Relaxed crystal structures

Mn3As2 (Pn-3m), relaxed in r2SCAN:
{"group": "Pn-3m", "origin": 2, "cell": {"a": 5.88}, "sites": [["Mn", "6d", 0.25, 0.75, 0.75], ["As", "4b", 0, 0, 0]]}

Mn3As2 (P42/mcm), relaxed in r2SCAN:
{"group": "P4_2/mcm", "cell": {"a": 5.854, "c": 5.956}, "sites": [["Mn", "2b", 0, 0, 0.25], ["Mn", "4e", 0, 0.5, 0.25], ["As", "4i", 0.2487, 0.2487, 0]]}

Mn3As2 (P4/nmm), relaxed in r2SCAN:
{"group": "P4/nmm", "origin": 2, "cell": {"a": 4.212, "c": 11.55}, "sites": [["Mn", "2a", 0.75, 0.25, 0], ["Mn", "4f", 0.75, 0.25, 0.2755], ["As", "2c", 0.25, 0.25, 0.1289], ["As", "2c", 0.25, 0.25, 0.6126]]}
